Relaxed structures from a DFT study of SiClN(CH3)2 adsorbed on Ni/Si-terminated NiSi(010) (axes b < a < c)

They can include metastable forms and reference structures, such as a clean host or a free molecule. Learned potentials proposed many of the starting structures, and made any amorphous part.

A slab (C2ClH6NNi40Si41), relaxed in rev-vdW-DF2 with the first 32 atoms held:
91
Lattice="11.2008 0 0 -5.6004 10.3126 0 0 0 22.5" pbc="T T F"
Ni 1.742 0.04 6
Ni 7.342 0.04 6
Si -0.473 0.931 6
Si 5.128 0.931 6
Ni 1.058 2.618 6
Ni 6.659 2.618 6
Si 3.273 3.509 6
Si 8.873 3.509 6
Ni 1.742 5.196 6
Ni 7.343 5.196 6
Si -0.473 6.087 6
Si 5.128 6.087 6
Ni 1.058 7.774 6
Ni 6.659 7.774 6
Si -2.328 8.666 6
Si 3.273 8.666 6
Si 2.328 1.647 7.682
Si 7.928 1.647 7.682
Ni -1.058 2.538 7.682
Ni 4.542 2.538 7.682
Si 0.473 4.225 7.682
Si 6.073 4.225 7.682
Ni -1.742 5.117 7.682
Ni 3.858 5.117 7.682
Si -3.273 6.803 7.682
Si 2.328 6.803 7.682
Ni -1.058 7.695 7.682
Ni 4.542 7.695 7.682
Si 0.473 9.382 7.682
Si 6.073 9.382 7.682
Ni -1.742 10.273 7.682
Ni 3.858 10.273 7.682
Si -0.454 0.919 9.335
Si 5.138 0.926 9.348
Ni 1.046 2.626 9.339
Si 3.238 3.51 9.332
Si 8.861 3.529 9.342
Si 5.15 6.1 9.328
Ni 6.673 7.791 9.343
Si 3.257 8.693 9.329
Ni 1.757 0.05 9.358
Ni 7.343 0.057 9.36
Ni 6.667 2.626 9.384
Ni 1.719 5.204 9.383
Ni 7.355 5.209 9.371
Si -0.495 6.094 9.38
Ni 1.037 7.785 9.375
Si -2.309 8.661 9.373
Ni -1.08 2.51 10.956
Ni 4.511 2.52 10.981
Si 6.006 4.235 11.004
Ni 3.867 5.12 10.969
Si 2.383 6.832 10.995
Ni 4.54 7.723 10.957
Si 0.45 9.382 11.037
Si 6.089 9.377 11.016
Ni -1.733 10.278 11.037
Ni 3.893 10.28 11.034
Si 7.961 1.643 11.073
Si 2.306 1.667 11.063
Si 0.443 4.174 11.05
Ni -1.724 5.114 11.11
Si -3.273 6.803 11.054
Ni -1.094 7.687 11.13
Ni 6.591 2.659 12.514
Ni 1.818 5.219 12.463
Ni 7.227 5.256 12.542
Ni 1.116 7.813 12.538
Ni 7.348 0.046 12.578
Ni 1.75 0.076 12.577
Si 3.22 3.461 12.637
Ni 6.618 7.812 12.569
Si -0.352 0.868 12.655
Si 5.199 0.895 12.673
Ni 1.018 2.687 12.749
Si 8.692 3.515 12.674
Si -0.31 6.065 12.694
Si 5.1 6.107 12.671
Si 3.254 8.622 12.686
Si -2.438 8.665 12.709
Si -0.641 3.476 14.094
N -0.643 5.392 14.486
H -2.764 5.644 14.481
H 1.435 5.35 14.979
C -1.898 5.861 15.131
H -1.847 6.949 15.289
C 0.498 5.761 15.383
H 0.585 6.857 15.439
Cl -0.869 2.734 16.056
H -2.035 5.347 16.093
H 0.316 5.342 16.383

A slab (C2ClH6NNi40Si41), relaxed in rev-vdW-DF2 with the first 32 atoms held:
91
Lattice="11.2008 0 0 -5.6004 10.3126 0 0 0 22.5" pbc="T T F"
Ni 1.742 0.04 6
Ni 7.342 0.04 6
Si -0.473 0.931 6
Si 5.128 0.931 6
Ni 1.058 2.618 6
Ni 6.659 2.618 6
Si 3.273 3.509 6
Si 8.873 3.509 6
Ni 1.742 5.196 6
Ni 7.343 5.196 6
Si -0.473 6.087 6
Si 5.128 6.087 6
Ni 1.058 7.774 6
Ni 6.659 7.774 6
Si -2.328 8.666 6
Si 3.273 8.666 6
Si 2.328 1.647 7.682
Si 7.928 1.647 7.682
Ni -1.058 2.538 7.682
Ni 4.542 2.538 7.682
Si 0.473 4.225 7.682
Si 6.073 4.225 7.682
Ni -1.742 5.117 7.682
Ni 3.858 5.117 7.682
Si -3.273 6.803 7.682
Si 2.328 6.803 7.682
Ni -1.058 7.695 7.682
Ni 4.542 7.695 7.682
Si 0.473 9.382 7.682
Si 6.073 9.382 7.682
Ni -1.742 10.273 7.682
Ni 3.858 10.273 7.682
Si 5.157 0.941 9.342
Si 3.253 3.528 9.331
Ni 1.736 5.21 9.344
Si 5.131 6.089 9.336
Ni 6.648 7.782 9.33
Si -2.351 8.677 9.337
Si 3.256 8.688 9.349
Ni 1.728 0.056 9.39
Ni 7.356 0.058 9.378
Si -0.488 0.931 9.372
Ni 1.043 2.627 9.352
Ni 6.687 2.635 9.399
Si 8.881 3.506 9.36
Ni 7.354 5.199 9.356
Si -0.472 6.077 9.355
Ni 1.049 7.782 9.353
Si 2.371 1.69 11.016
Ni 4.551 2.567 10.972
Si 0.462 4.215 11.026
Si 6.043 4.284 11.026
Ni 3.858 5.134 11.025
Si -3.271 6.797 11.018
Ni -1.087 7.687 10.991
Ni 4.503 7.683 10.985
Si 6.043 9.335 11.02
Si 0.44 9.362 11.022
Ni -1.721 10.286 11.002
Si 7.978 1.662 11.094
Ni -1.072 2.517 11.059
Ni -1.735 5.102 11.051
Si 2.296 6.768 11.05
Ni 3.887 10.277 11.119
Ni 7.306 0.048 12.544
Ni 1.778 0.053 12.471
Ni 6.644 2.712 12.527
Si 5.21 0.954 12.613
Ni 1.096 2.674 12.634
Si 3.221 3.496 12.624
Ni 1.694 5.202 12.619
Ni 7.279 5.29 12.587
Ni 1.013 7.782 12.573
Ni 6.663 7.806 12.57
Si 3.149 8.591 12.631
Si -0.314 0.868 12.726
Si -0.456 6.068 12.684
Si 5.139 6.116 12.708
Si -2.39 8.629 12.654
Si 8.785 3.609 12.777
Si -0.543 3.075 14.13
H 8.196 1.2 14.387
N 10.32 1.215 14.556
C 8.981 0.89 15.097
H 1.15 0.962 15.167
H 3.297 10.121 15.284
C 0.145 0.667 15.496
H 5.678 9.881 15.509
H 8.834 1.437 16.042
Cl -0.417 3.891 16.071
H -0.042 1.068 16.502

A slab (C2ClH6NNi40Si41), relaxed in rev-vdW-DF2 with the first 32 atoms held:
91
Lattice="11.2008 0 0 -5.6004 10.3126 0 0 0 22.5" pbc="T T F"
Ni 1.742 0.04 6
Ni 7.342 0.04 6
Si -0.473 0.931 6
Si 5.128 0.931 6
Ni 1.058 2.618 6
Ni 6.659 2.618 6
Si 3.273 3.509 6
Si 8.873 3.509 6
Ni 1.742 5.196 6
Ni 7.343 5.196 6
Si -0.473 6.087 6
Si 5.128 6.087 6
Ni 1.058 7.774 6
Ni 6.659 7.774 6
Si -2.328 8.666 6
Si 3.273 8.666 6
Si 2.328 1.647 7.682
Si 7.928 1.647 7.682
Ni -1.058 2.538 7.682
Ni 4.542 2.538 7.682
Si 0.473 4.225 7.682
Si 6.073 4.225 7.682
Ni -1.742 5.117 7.682
Ni 3.858 5.117 7.682
Si -3.273 6.803 7.682
Si 2.328 6.803 7.682
Ni -1.058 7.695 7.682
Ni 4.542 7.695 7.682
Si 0.473 9.382 7.682
Si 6.073 9.382 7.682
Ni -1.742 10.273 7.682
Ni 3.858 10.273 7.682
Si 5.173 0.936 9.318
Ni 6.67 2.639 9.34
Si 3.265 3.53 9.334
Ni 1.738 5.21 9.345
Si 5.141 6.11 9.342
Si -2.347 8.645 9.345
Ni 1.721 0.039 9.395
Ni 7.365 0.047 9.367
Si -0.483 0.947 9.367
Ni 1.045 2.63 9.368
Si 8.892 3.508 9.37
Ni 7.361 5.201 9.366
Si -0.477 6.092 9.357
Ni 1.058 7.79 9.364
Ni 6.65 7.789 9.355
Si 3.28 8.675 9.365
Ni -1.722 10.255 10.932
Si 2.414 1.672 10.977
Si 7.921 1.661 11.026
Ni 4.56 2.544 10.963
Si 0.453 4.227 11.033
Si 6.076 4.226 11.041
Ni 3.888 5.143 10.993
Si -3.261 6.791 11.037
Si 2.307 6.775 11.033
Ni -1.078 7.677 11.038
Ni -1.09 2.529 11.114
Ni -1.718 5.109 11.063
Ni 4.502 7.704 11.072
Si 0.462 9.392 11.055
Si 6.048 9.351 11.076
Ni 3.88 10.295 11.089
Ni 1.828 0.087 12.483
Ni 1.189 2.686 12.507
Si 5.106 0.874 12.635
Ni 6.587 2.61 12.589
Ni 1.76 5.203 12.568
Ni 7.32 5.228 12.586
Ni 0.998 7.783 12.572
Ni 6.684 7.79 12.589
Si 3.058 8.649 12.583
Ni 7.321 0.144 12.714
Si -0.267 0.969 12.664
Si 3.314 3.519 12.669
Si -0.397 6.019 12.731
Si 5.19 6.059 12.691
Si -2.373 8.638 12.682
Si 8.779 3.525 12.768
Si 8.394 1.588 14.104
N 10.205 1.017 14.463
H -0.29 3.021 14.72
H 4.122 9.264 14.719
C -0.239 2.05 15.238
H 5.777 9.727 15.218
C 4.723 10.046 15.206
H 0.813 1.739 15.327
Cl 7.719 1.894 16.074
H -0.687 2.153 16.236
H 4.355 10.185 16.233

A slab (C2ClH6NNi40Si41), relaxed in rev-vdW-DF2 with the first 32 atoms held:
91
Lattice="11.2008 0 0 -5.6004 10.3126 0 0 0 22.5" pbc="T T F"
Ni 1.742 0.04 6
Ni 7.342 0.04 6
Si -0.473 0.931 6
Si 5.128 0.931 6
Ni 1.058 2.618 6
Ni 6.659 2.618 6
Si 3.273 3.509 6
Si 8.873 3.509 6
Ni 1.742 5.196 6
Ni 7.343 5.196 6
Si -0.473 6.087 6
Si 5.128 6.087 6
Ni 1.058 7.774 6
Ni 6.659 7.774 6
Si -2.328 8.666 6
Si 3.273 8.666 6
Si 2.328 1.647 7.682
Si 7.928 1.647 7.682
Ni -1.058 2.538 7.682
Ni 4.542 2.538 7.682
Si 0.473 4.225 7.682
Si 6.073 4.225 7.682
Ni -1.742 5.117 7.682
Ni 3.858 5.117 7.682
Si -3.273 6.803 7.682
Si 2.328 6.803 7.682
Ni -1.058 7.695 7.682
Ni 4.542 7.695 7.682
Si 0.473 9.382 7.682
Si 6.073 9.382 7.682
Ni -1.742 10.273 7.682
Ni 3.858 10.273 7.682
Si -0.445 0.94 9.316
Ni 1.063 2.628 9.342
Ni 6.636 2.624 9.34
Si 3.257 3.524 9.346
Si 8.848 3.52 9.332
Si -0.459 6.095 9.338
Si 5.145 6.098 9.348
Ni 1.049 7.79 9.339
Si 3.237 8.665 9.329
Ni 1.765 0.041 9.359
Ni 7.327 0.044 9.37
Si 5.123 0.904 9.373
Ni 1.736 5.221 9.396
Ni 7.346 5.218 9.369
Ni 6.678 7.791 9.386
Si -2.314 8.671 9.358
Si 2.345 1.611 11.036
Si 7.938 1.672 10.999
Ni -1.085 2.526 10.981
Ni 4.522 2.533 11.005
Si 0.439 4.189 11.019
Si 6.039 4.221 11.017
Ni -1.726 5.12 11.004
Ni 3.857 5.143 11.018
Ni -1.048 7.679 11.021
Ni 4.513 7.715 10.98
Si 6.033 9.414 11.007
Ni 3.865 10.296 10.952
Si -3.218 6.832 11.079
Si 2.306 6.872 11.091
Si 0.515 9.3 11.105
Ni -1.701 10.239 11.105
Ni 7.408 0.117 12.543
Ni 1.036 2.616 12.55
Ni 1.746 5.202 12.494
Ni 7.333 5.221 12.536
Ni 6.613 7.844 12.517
Ni 1.682 0.073 12.578
Si 5.262 0.949 12.611
Ni 6.678 2.677 12.558
Si 3.173 3.467 12.636
Si 8.81 3.492 12.644
Si 5.217 6.081 12.616
Si -0.464 0.893 12.684
Si -0.375 6.008 12.651
Si 3.293 8.712 12.665
Ni 1.158 7.846 12.813
Si -2.429 8.664 12.768
Si -1.225 7.353 14.33
N 0.397 7.982 14.817
H -0.254 10 15
H 1.179 6.024 15.157
C 0.4 9.285 15.517
H 1.42 9.699 15.533
C 1.193 7.02 15.624
H 2.237 7.368 15.673
Cl -2.265 6.836 16.08
H 0.786 6.945 16.648
H 0.042 9.161 16.554

A slab (C2ClH6NNi40Si41), relaxed in rev-vdW-DF2 with the first 32 atoms held:
91
Lattice="11.2008 0 0 -5.6004 10.3126 0 0 0 22.5" pbc="T T F"
Ni 1.742 0.04 6
Ni 7.342 0.04 6
Si -0.473 0.931 6
Si 5.128 0.931 6
Ni 1.058 2.618 6
Ni 6.659 2.618 6
Si 3.273 3.509 6
Si 8.873 3.509 6
Ni 1.742 5.196 6
Ni 7.343 5.196 6
Si -0.473 6.087 6
Si 5.128 6.087 6
Ni 1.058 7.774 6
Ni 6.659 7.774 6
Si -2.328 8.666 6
Si 3.273 8.666 6
Si 2.328 1.647 7.682
Si 7.928 1.647 7.682
Ni -1.058 2.538 7.682
Ni 4.542 2.538 7.682
Si 0.473 4.225 7.682
Si 6.073 4.225 7.682
Ni -1.742 5.117 7.682
Ni 3.858 5.117 7.682
Si -3.273 6.803 7.682
Si 2.328 6.803 7.682
Ni -1.058 7.695 7.682
Ni 4.542 7.695 7.682
Si 0.473 9.382 7.682
Si 6.073 9.382 7.682
Ni -1.742 10.273 7.682
Ni 3.858 10.273 7.682
Si -0.458 0.95 9.346
Si 3.225 3.493 9.326
Ni 7.366 5.202 9.347
Si 5.182 6.107 9.297
Ni 6.681 7.798 9.345
Si 3.255 8.691 9.323
Ni 1.755 0.059 9.376
Ni 7.335 0.052 9.359
Si 5.132 0.916 9.355
Ni 1.045 2.634 9.363
Ni 6.668 2.62 9.381
Si 8.875 3.507 9.353
Ni 1.722 5.203 9.374
Si -0.479 6.089 9.361
Ni 1.032 7.789 9.354
Si -2.307 8.662 9.382
Ni 3.879 5.135 10.88
Ni 4.515 2.525 10.967
Si 6.02 4.24 10.987
Ni -1.722 5.1 11.031
Si 2.374 6.852 10.972
Ni 4.535 7.712 10.954
Si 0.439 9.355 11.042
Si 6.086 9.357 11.02
Ni 3.89 10.28 11.006
Si 7.949 1.636 11.061
Si 2.297 1.697 11.124
Ni -1.081 2.551 11.056
Si 0.484 4.189 11.098
Si -3.269 6.769 11.053
Ni -1.089 7.657 11.126
Ni -1.744 10.274 11.054
Si -0.305 0.928 12.544
Ni 6.6 2.666 12.516
Ni 1.888 5.272 12.467
Ni 1.754 0.047 12.577
Ni 7.347 0.04 12.554
Si 3.314 3.53 12.64
Ni 7.217 5.237 12.557
Ni 1.121 7.799 12.563
Ni 6.601 7.772 12.562
Si 5.212 0.899 12.658
Si 8.719 3.516 12.704
Si -0.289 6.027 12.725
Si 5.065 6.064 12.651
Si -2.458 8.603 12.706
Si 3.252 8.627 12.674
Ni 1.108 2.73 12.844
Si -1.008 4.392 14.286
N 0.349 3.307 14.809
H 1.731 4.913 15.05
H 10.215 1.671 15.105
C -0.136 2.156 15.612
C 1.392 4.018 15.593
H 0.672 1.417 15.719
H 2.258 3.353 15.734
Cl -1.91 5.114 16.041
H -0.467 2.487 16.611
H 0.999 4.32 16.579
